Relaxed structures from a DFT study of these cases:
- a 2-atom Ta cluster on monolayer 1T-PtSe2
- a single Ta adatom on monolayer 1T-PtSe2
- a 3-atom Ta cluster on monolayer 1T-PtSe2

They can include metastable forms and reference structures, such as a clean host or a free molecule. Learned potentials proposed many of the starting structures, and made any amorphous part.

A slab (Pt16Se32Ta), relaxed in r2SCAN+rVV10:
49
Lattice="14.7368 0 0 7.3684 12.7624 0 0 0 21.2" pbc="T T F"
Pt 13.536 9.942 1.478
Se 15.132 8.198 1.646
Se 12.823 12.196 1.646
Se 10.833 8.381 1.866
Se 3.626 2.225 2.003
Se 7.396 2.169 2.042
Se 16.635 5.219 2.003
Se 5.551 5.332 2.03
Se 18.471 8.511 2.042
Se 16.549 11.682 2
Se 11.032 2.119 2.086
Se 14.707 2.11 2.103
Se 9.237 5.32 2.114
Se 12.86 5.287 2.069
Se 7.384 8.53 2.114
Se 9.167 11.684 2.069
Se 20.246 11.686 2.085
Pt 3.651 0.04 3.307
Pt 7.312 0.01 3.277
Pt 5.514 3.203 3.343
Pt 14.755 6.333 3.307
Pt 3.689 6.364 3.343
Pt 16.559 9.518 3.276
Pt 9.201 3.186 3.421
Pt 12.871 3.175 3.422
Pt 16.557 3.178 3.416
Pt 7.371 6.383 3.409
Pt 11.045 6.39 3.432
Pt 9.215 9.56 3.432
Pt 20.254 9.566 3.42
Pt 18.381 12.74 3.379
Pt 22.079 12.75 3.421
Ta 12.419 9.298 3.584
Se 5.497 1.066 4.623
Se 16.567 7.419 4.623
Se 14.607 10.561 4.564
Se 9.154 1.008 4.696
Se 12.852 1.039 4.743
Se 1.831 1.056 4.736
Se 7.336 4.246 4.715
Se 14.725 4.248 4.736
Se 3.685 4.254 4.693
Se 5.503 7.421 4.715
Se 18.345 10.614 4.696
Se 11.05 4.258 4.758
Se 9.196 7.437 4.783
Se 7.371 10.631 4.758
Se 12.941 7.31 4.894
Se 10.959 10.743 4.894

A slab (Pt16Se32Ta), relaxed in r2SCAN+rVV10:
49
Lattice="14.7368 0 0 7.3684 12.7624 0 0 0 21.2" pbc="T T F"
Pt 7.372 5.662 1.483
Se 9.675 5.135 1.649
Se 5.066 5.139 1.654
Se 7.367 8.742 1.883
Se 3.662 2.084 2.037
Se 11.076 2.083 2.037
Se 14.738 2.099 2.024
Se 7.369 2.163 1.995
Se 13.006 5.321 2.002
Se 16.472 5.322 2.006
Se 14.737 8.543 2.102
Se 11.058 8.551 2.073
Se 18.414 8.551 2.075
Se 9.22 11.668 2.112
Se 12.891 11.718 2.08
Se 16.583 11.717 2.08
Se 20.253 11.669 2.113
Pt 5.491 3.234 3.275
Pt 9.247 3.234 3.273
Pt 12.913 3.194 3.338
Pt 16.562 3.195 3.34
Pt 11.103 6.39 3.311
Pt 18.373 6.391 3.317
Pt 3.683 0.01 3.413
Pt 7.368 0.045 3.372
Pt 11.053 0.01 3.414
Pt 14.737 6.406 3.413
Pt 5.537 9.573 3.44
Pt 9.199 9.573 3.438
Pt 12.896 9.6 3.42
Pt 16.576 9.6 3.421
Pt 7.368 12.759 3.404
Ta 7.36 6.923 3.613
Se 3.668 4.274 4.625
Se 11.07 4.275 4.621
Se 7.369 4.396 4.566
Se 1.834 1.095 4.709
Se 5.545 1.137 4.689
Se 9.191 1.138 4.689
Se 12.903 1.095 4.709
Se 14.737 4.253 4.69
Se 12.896 7.459 4.737
Se 16.576 7.459 4.739
Se 14.736 10.687 4.738
Se 11.05 10.639 4.757
Se 18.421 10.64 4.758
Se 7.369 10.655 4.784
Se 5.378 7.479 4.917
Se 9.35 7.473 4.907

A slab (Pt16Se32Ta), relaxed in PBEsol:
49
Lattice="14.8016 0 0 7.4008 12.8186 0 0 0 21.2933" pbc="T T F"
Pt 7.403 5.684 1.518
Se 5.095 5.155 1.697
Se 9.71 5.153 1.695
Se 7.4 8.804 1.878
Se 13.051 5.339 2.048
Se 16.554 5.34 2.05
Se 3.685 2.1 2.089
Se 11.117 2.1 2.089
Se 14.802 2.109 2.074
Se 7.401 2.187 2.053
Se 11.105 8.587 2.111
Se 14.802 8.581 2.144
Se 18.497 8.587 2.112
Se 12.947 11.772 2.124
Se 16.655 11.772 2.125
Se 9.26 11.716 2.151
Se 20.343 11.717 2.151
Pt 5.519 3.256 3.305
Pt 9.282 3.256 3.304
Pt 11.147 6.42 3.327
Pt 18.458 6.421 3.329
Pt 3.698 0.007 3.43
Pt 7.401 0.047 3.387
Pt 11.103 0.007 3.43
Pt 12.967 3.208 3.359
Pt 16.637 3.208 3.36
Pt 14.802 6.433 3.425
Pt 5.57 9.6 3.445
Pt 9.231 9.6 3.444
Pt 12.95 9.642 3.431
Pt 16.652 9.642 3.432
Pt 7.401 12.808 3.416
Ta 7.396 7.001 3.605
Se 3.683 4.299 4.617
Se 11.119 4.3 4.616
Se 7.4 4.449 4.553
Se 1.839 1.093 4.695
Se 5.57 1.142 4.678
Se 9.231 1.142 4.678
Se 12.962 1.094 4.695
Se 14.802 4.272 4.675
Se 12.951 7.491 4.717
Se 16.652 7.491 4.717
Se 11.09 10.677 4.736
Se 14.801 10.733 4.718
Se 18.512 10.678 4.737
Se 7.401 10.69 4.766
Se 5.394 7.512 4.903
Se 9.402 7.508 4.897

A slab (Pt16Se32Ta), relaxed in rev-vdW-DF2:
49
Lattice="14.8747 0 0 7.4374 12.8819 0 0 0 21.3984" pbc="T T F"
Pt 7.439 5.72 1.51
Se 5.113 5.186 1.678
Se 9.764 5.184 1.674
Se 7.436 8.829 1.895
Se 7.437 2.19 2.029
Se 13.12 5.37 2.035
Se 16.633 5.371 2.037
Se 3.697 2.105 2.068
Se 11.178 2.105 2.068
Se 14.875 2.118 2.056
Se 11.161 8.63 2.101
Se 14.875 8.624 2.131
Se 18.588 8.63 2.103
Se 9.305 11.775 2.141
Se 13.012 11.828 2.109
Se 16.737 11.828 2.11
Se 20.444 11.775 2.141
Pt 5.543 3.269 3.309
Pt 9.331 3.269 3.308
Pt 11.204 6.451 3.344
Pt 18.547 6.452 3.348
Pt 3.717 0.008 3.445
Pt 7.437 0.046 3.403
Pt 11.157 0.009 3.445
Pt 13.032 3.223 3.372
Pt 16.718 3.224 3.373
Pt 14.875 6.466 3.444
Pt 7.437 12.875 3.435
Pt 5.594 9.654 3.47
Pt 9.28 9.654 3.469
Pt 13.016 9.69 3.45
Pt 16.733 9.69 3.451
Ta 7.432 7.01 3.639
Se 7.437 4.458 4.595
Se 1.851 1.102 4.742
Se 5.598 1.149 4.722
Se 9.277 1.15 4.722
Se 13.024 1.102 4.742
Se 3.703 4.316 4.66
Se 11.173 4.317 4.657
Se 14.875 4.292 4.722
Se 13.017 7.528 4.769
Se 16.732 7.528 4.77
Se 11.152 10.736 4.789
Se 18.597 10.737 4.79
Se 7.438 10.751 4.819
Se 14.874 10.787 4.77
Se 9.437 7.54 4.946
Se 5.432 7.544 4.954

A slab (Pt16Se32Ta2), relaxed in r2SCAN+rVV10:
50
Lattice="14.7368 0 0 7.3684 12.7624 0 0 0 21.2" pbc="T T F"
Se 14.675 8.774 1.647
Se 7.477 2.105 1.711
Se 16.552 11.718 1.745
Se 3.635 2.074 1.787
Se 12.804 11.748 1.833
Se 11.078 2.18 1.885
Se 9.21 5.32 1.908
Se 5.437 5.358 1.912
Se 18.407 8.428 1.887
Se 7.371 8.489 1.902
Se 11.019 8.473 1.912
Se 20.32 11.707 1.907
Se 14.67 2.086 1.953
Se 9.187 11.681 1.96
Se 12.974 5.278 2.119
Se 16.514 5.152 2.202
Pt 5.515 3.175 3.039
Pt 7.348 0.024 3.09
Pt 16.555 9.613 3.078
Pt 18.39 12.742 3.125
Pt 9.192 3.182 3.188
Pt 7.343 6.363 3.215
Pt 20.243 9.541 3.203
Pt 12.865 9.601 3.161
Pt 3.646 0.001 3.272
Pt 11.042 6.368 3.28
Pt 14.712 6.486 3.325
Pt 9.195 9.541 3.257
Pt 7.37 12.734 3.334
Pt 12.853 3.112 3.376
Pt 3.69 6.346 3.352
Ta 1.858 2.651 3.514
Se 9.18 1.027 4.444
Se 14.729 10.673 4.422
Se 5.538 1.122 4.463
Se 7.272 4.204 4.477
Se 18.377 10.632 4.469
Se 12.781 0.923 4.601
Se 10.983 4.237 4.617
Se 5.53 7.434 4.568
Se 9.174 7.413 4.566
Se 12.88 7.529 4.552
Se 7.324 10.575 4.578
Se 11.063 10.61 4.564
Se 16.528 7.638 4.673
Pt 3.936 4.024 4.855
Ta 16.344 5.046 4.892
Se 1.886 0.669 4.981
Se 14.507 3.447 5.262
Se 2.811 4.744 6.972

A slab (Pt16Se32Ta2), relaxed in PBEsol:
50
Lattice="14.8016 0 0 7.4008 12.8186 0 0 0 21.2933" pbc="T T F"
Se 14.735 8.798 1.718
Se 3.654 2.07 1.792
Se 7.5 2.118 1.762
Se 16.613 11.786 1.797
Se 11.115 2.189 1.923
Se 5.457 5.397 1.938
Se 9.25 5.35 1.949
Se 7.404 8.535 1.946
Se 18.484 8.466 1.937
Se 12.854 11.814 1.896
Se 14.756 2.096 2.002
Se 11.066 8.523 1.961
Se 9.224 11.741 2.012
Se 20.409 11.771 1.961
Se 13.034 5.304 2.147
Se 16.59 5.123 2.252
Pt 5.537 3.194 3.019
Pt 7.373 0.035 3.122
Pt 16.629 9.657 3.1
Pt 18.468 12.807 3.143
Pt 9.229 3.202 3.203
Pt 7.372 6.396 3.222
Pt 20.329 9.587 3.218
Pt 12.918 9.65 3.191
Pt 3.641 0.03 3.304
Pt 11.095 6.399 3.286
Pt 14.791 6.505 3.319
Pt 9.233 9.591 3.279
Pt 12.912 3.129 3.371
Pt 3.699 6.358 3.373
Pt 7.41 12.801 3.364
Ta 1.914 2.594 3.561
Se 9.219 1.042 4.437
Se 7.29 4.226 4.449
Se 14.797 10.723 4.42
Se 5.544 1.162 4.456
Se 9.216 7.446 4.547
Se 5.549 7.466 4.547
Se 12.947 7.558 4.527
Se 18.456 10.683 4.456
Se 12.844 0.946 4.591
Se 11.036 4.262 4.592
Se 7.352 10.624 4.571
Se 11.105 10.669 4.559
Se 16.6 7.651 4.66
Pt 3.952 3.988 4.851
Ta 16.455 5.073 4.891
Se 1.884 0.623 5.023
Se 14.645 3.409 5.171
Se 2.842 4.744 6.966

A slab (Pt16Se32Ta2), relaxed in rev-vdW-DF2:
50
Lattice="14.8747 0 0 7.4374 12.8819 0 0 0 21.3984" pbc="T T F"
Se 7.544 2.129 1.739
Se 14.81 8.855 1.691
Se 3.673 2.09 1.789
Se 16.704 11.837 1.778
Se 11.179 2.199 1.907
Se 5.484 5.416 1.935
Se 9.297 5.376 1.932
Se 18.574 8.519 1.916
Se 7.438 8.574 1.932
Se 11.123 8.561 1.944
Se 20.508 11.822 1.939
Se 12.923 11.863 1.873
Se 14.829 2.11 1.981
Se 9.27 11.794 1.99
Se 13.097 5.335 2.134
Se 16.672 5.17 2.24
Pt 7.414 0.032 3.128
Pt 5.569 3.204 3.052
Pt 16.709 9.707 3.113
Pt 9.279 3.216 3.214
Pt 7.409 6.426 3.241
Pt 20.428 9.633 3.236
Pt 12.985 9.695 3.203
Pt 18.561 12.867 3.157
Pt 3.665 0.021 3.308
Pt 11.148 6.431 3.305
Pt 9.279 9.635 3.29
Pt 12.98 3.147 3.39
Pt 3.719 6.399 3.391
Pt 14.857 6.532 3.354
Pt 7.444 12.862 3.369
Ta 1.91 2.624 3.556
Se 9.267 1.046 4.479
Se 5.578 1.149 4.499
Se 7.339 4.245 4.5
Se 18.546 10.735 4.504
Se 14.868 10.779 4.464
Se 12.906 0.947 4.631
Se 11.092 4.28 4.64
Se 5.579 7.504 4.598
Se 9.26 7.483 4.596
Se 13.006 7.596 4.581
Se 7.389 10.677 4.613
Se 11.162 10.718 4.601
Se 16.68 7.69 4.721
Pt 3.961 3.987 4.897
Ta 16.543 5.095 4.92
Se 1.896 0.658 5.047
Se 14.694 3.466 5.247
Se 2.821 4.75 7.029

A slab (Pt16Se32Ta3, net moment 1 μB), relaxed in r2SCAN+rVV10:
51
Lattice="14.7368 0 0 7.3684 12.7624 0 0 0 21.2" pbc="T T F"
Se 5.524 5.308 7.819
Pt 4.593 4.047 9.731
Pt 7.094 5.138 9.724
Pt 4.895 6.757 9.718
Se 3.305 2.1 10.221
Se 9.425 5.001 10.211
Se 18.594 8.845 10.222
Se 7.489 1.98 10.379
Se 16.388 5.277 10.383
Se 7.438 8.69 10.377
Se 11.082 2.04 10.537
Se 12.789 5.307 10.511
Se 11.024 8.538 10.47
Se 14.727 8.477 10.47
Se 16.64 11.613 10.517
Se 12.926 11.711 10.473
Se 9.254 11.8 10.522
Se 20.32 11.76 10.548
Se 14.671 2.151 10.555
Pt 3.75 0.119 11.779
Pt 9.203 3.128 11.842
Ta 5.974 3.524 11.809
Ta 3.75 5.832 11.797
Pt 10.918 6.38 11.765
Pt 14.646 6.371 11.807
Ta 6.855 6.605 11.798
Pt 16.648 9.458 11.771
Pt 12.893 9.572 11.796
Pt 9.246 9.657 11.814
Pt 14.793 12.69 11.81
Pt 0.024 0.038 11.888
Pt 12.85 3.195 11.874
Pt 16.53 3.223 11.858
Pt 5.585 9.594 11.853
Pt 18.441 12.723 11.88
Se 5.67 1.177 13.079
Se 10.981 4.271 13.147
Se 16.608 7.27 13.073
Se 12.775 7.441 13.114
Se 9.041 7.501 13.071
Se 14.795 10.535 13.12
Se 11.113 10.741 13.122
Se 9.207 1.001 13.202
Se 1.892 1.114 13.166
Se 12.891 1.068 13.218
Se 14.677 4.294 13.206
Se 18.44 10.572 13.156
Se 7.425 10.665 13.208
Se 3.836 3.946 13.376
Se 7.553 4.561 13.378
Se 5.182 7.454 13.381

A slab (Pt16Se32Ta3, net moment 0.5 μB), relaxed in r2SCAN+rVV10:
51
Lattice="14.7368 0 0 7.3684 12.7624 0 0 0 21.2" pbc="T T F"
Se 5.525 5.317 7.821
Pt 4.59 4.05 9.724
Pt 7.093 5.143 9.724
Pt 4.895 6.762 9.722
Se 3.306 2.102 10.222
Se 9.421 5 10.222
Se 18.59 8.85 10.222
Se 7.497 1.98 10.384
Se 16.387 5.279 10.386
Se 7.433 8.694 10.383
Se 12.787 5.304 10.523
Se 11.024 8.532 10.475
Se 14.73 8.47 10.475
Se 16.643 11.612 10.523
Se 12.93 11.711 10.475
Se 9.255 11.799 10.523
Se 11.08 2.045 10.551
Se 14.664 2.153 10.558
Se 20.32 11.761 10.552
Pt 3.751 0.118 11.777
Ta 5.973 3.524 11.803
Ta 3.751 5.831 11.801
Pt 10.916 6.378 11.777
Pt 14.645 6.368 11.817
Ta 6.855 6.604 11.804
Pt 16.648 9.455 11.777
Pt 12.895 9.571 11.794
Pt 9.245 9.657 11.816
Pt 14.793 12.689 11.816
Pt 0.026 0.038 11.887
Pt 9.203 3.127 11.854
Pt 12.85 3.193 11.888
Pt 16.53 3.226 11.858
Pt 5.584 9.597 11.854
Pt 18.441 12.722 11.889
Se 5.667 1.183 13.078
Se 16.611 7.264 13.078
Se 12.774 7.445 13.121
Se 9.037 7.507 13.077
Se 14.796 10.531 13.121
Se 11.113 10.739 13.121
Se 9.207 0.998 13.21
Se 1.893 1.114 13.164
Se 12.895 1.063 13.226
Se 10.981 4.269 13.16
Se 14.681 4.29 13.213
Se 18.441 10.567 13.162
Se 7.426 10.665 13.209
Se 3.844 3.944 13.376
Se 7.547 4.559 13.379
Se 5.174 7.457 13.379

A slab (Pt16Se32Ta3, net moment 0.4 μB), relaxed in PBEsol:
51
Lattice="14.8016 0 0 7.4008 12.8186 0 0 0 21.2933" pbc="T T F"
Se 5.55 5.341 7.885
Pt 4.61 4.076 9.774
Pt 7.117 5.159 9.774
Pt 4.926 6.788 9.774
Se 3.318 2.136 10.289
Se 9.442 5.01 10.289
Se 18.694 8.877 10.29
Se 7.544 1.994 10.441
Se 16.457 5.289 10.442
Se 7.453 8.741 10.442
Se 14.796 8.506 10.537
Se 11.07 8.57 10.537
Se 12.988 11.765 10.537
Se 12.826 5.319 10.593
Se 16.734 11.652 10.593
Se 9.295 11.87 10.593
Se 11.102 2.062 10.653
Se 14.738 2.173 10.654
Se 20.416 11.789 10.653
Pt 3.775 0.136 11.809
Ta 6.034 3.555 11.842
Ta 3.762 5.817 11.842
Pt 10.947 6.406 11.809
Pt 14.704 6.394 11.844
Ta 6.856 6.652 11.842
Pt 16.732 9.482 11.809
Pt 12.951 9.614 11.825
Pt 9.286 9.706 11.843
Pt 14.864 12.742 11.843
Pt 0.031 0.042 11.946
Pt 9.217 3.148 11.919
Pt 12.9 3.211 11.946
Pt 16.62 3.262 11.919
Pt 5.617 9.613 11.919
Pt 18.523 12.771 11.946
Se 5.707 1.209 13.07
Se 16.696 7.272 13.07
Se 9.051 7.542 13.07
Se 12.824 7.476 13.118
Se 14.867 10.573 13.118
Se 11.163 10.793 13.118
Se 9.237 0.991 13.23
Se 1.917 1.128 13.183
Se 11.016 4.3 13.183
Se 14.742 4.323 13.231
Se 18.521 10.595 13.183
Se 7.474 10.709 13.23
Se 12.951 1.068 13.253
Se 3.9 3.929 13.408
Se 7.598 4.619 13.408
Se 5.152 7.477 13.408

A slab (Pt16Se32Ta3, net moment 0.4 μB), relaxed in rev-vdW-DF2:
51
Lattice="14.8747 0 0 7.4374 12.8819 0 0 0 21.3984" pbc="T T F"
Se 5.578 5.367 7.907
Pt 4.637 4.086 9.821
Pt 7.158 5.193 9.821
Pt 4.939 6.823 9.821
Se 3.334 2.127 10.322
Se 9.506 5.044 10.322
Se 18.769 8.931 10.323
Se 7.569 2.003 10.483
Se 16.543 5.325 10.484
Se 7.497 8.774 10.483
Se 12.901 5.353 10.631
Se 14.869 8.549 10.579
Se 11.125 8.612 10.579
Se 16.804 11.716 10.631
Se 13.052 11.823 10.579
Se 9.342 11.915 10.631
Se 11.169 2.069 10.672
Se 14.804 2.177 10.674
Se 20.514 11.858 10.672
Pt 3.789 0.126 11.883
Ta 6.049 3.566 11.906
Ta 3.783 5.862 11.906
Pt 11.011 6.438 11.883
Pt 14.783 6.427 11.92
Ta 6.902 6.676 11.907
Pt 16.808 9.537 11.883
Pt 9.331 9.748 11.92
Pt 13.015 9.661 11.898
Pt 14.932 12.809 11.919
Pt 0.028 0.039 12.003
Pt 9.275 3.161 11.97
Pt 12.968 3.225 12.003
Pt 16.694 3.268 11.971
Pt 5.64 9.672 11.97
Pt 18.613 12.839 12.003
Se 5.727 1.214 13.175
Se 16.781 7.315 13.175
Se 12.894 7.515 13.228
Se 9.101 7.574 13.175
Se 14.935 10.63 13.228
Se 11.217 10.839 13.228
Se 9.288 1.005 13.323
Se 1.915 1.131 13.276
Se 13.016 1.073 13.343
Se 11.078 4.313 13.275
Se 14.819 4.336 13.324
Se 18.615 10.658 13.275
Se 7.501 10.762 13.323
Se 3.909 3.97 13.49
Se 7.62 4.625 13.491
Se 5.201 7.51 13.491
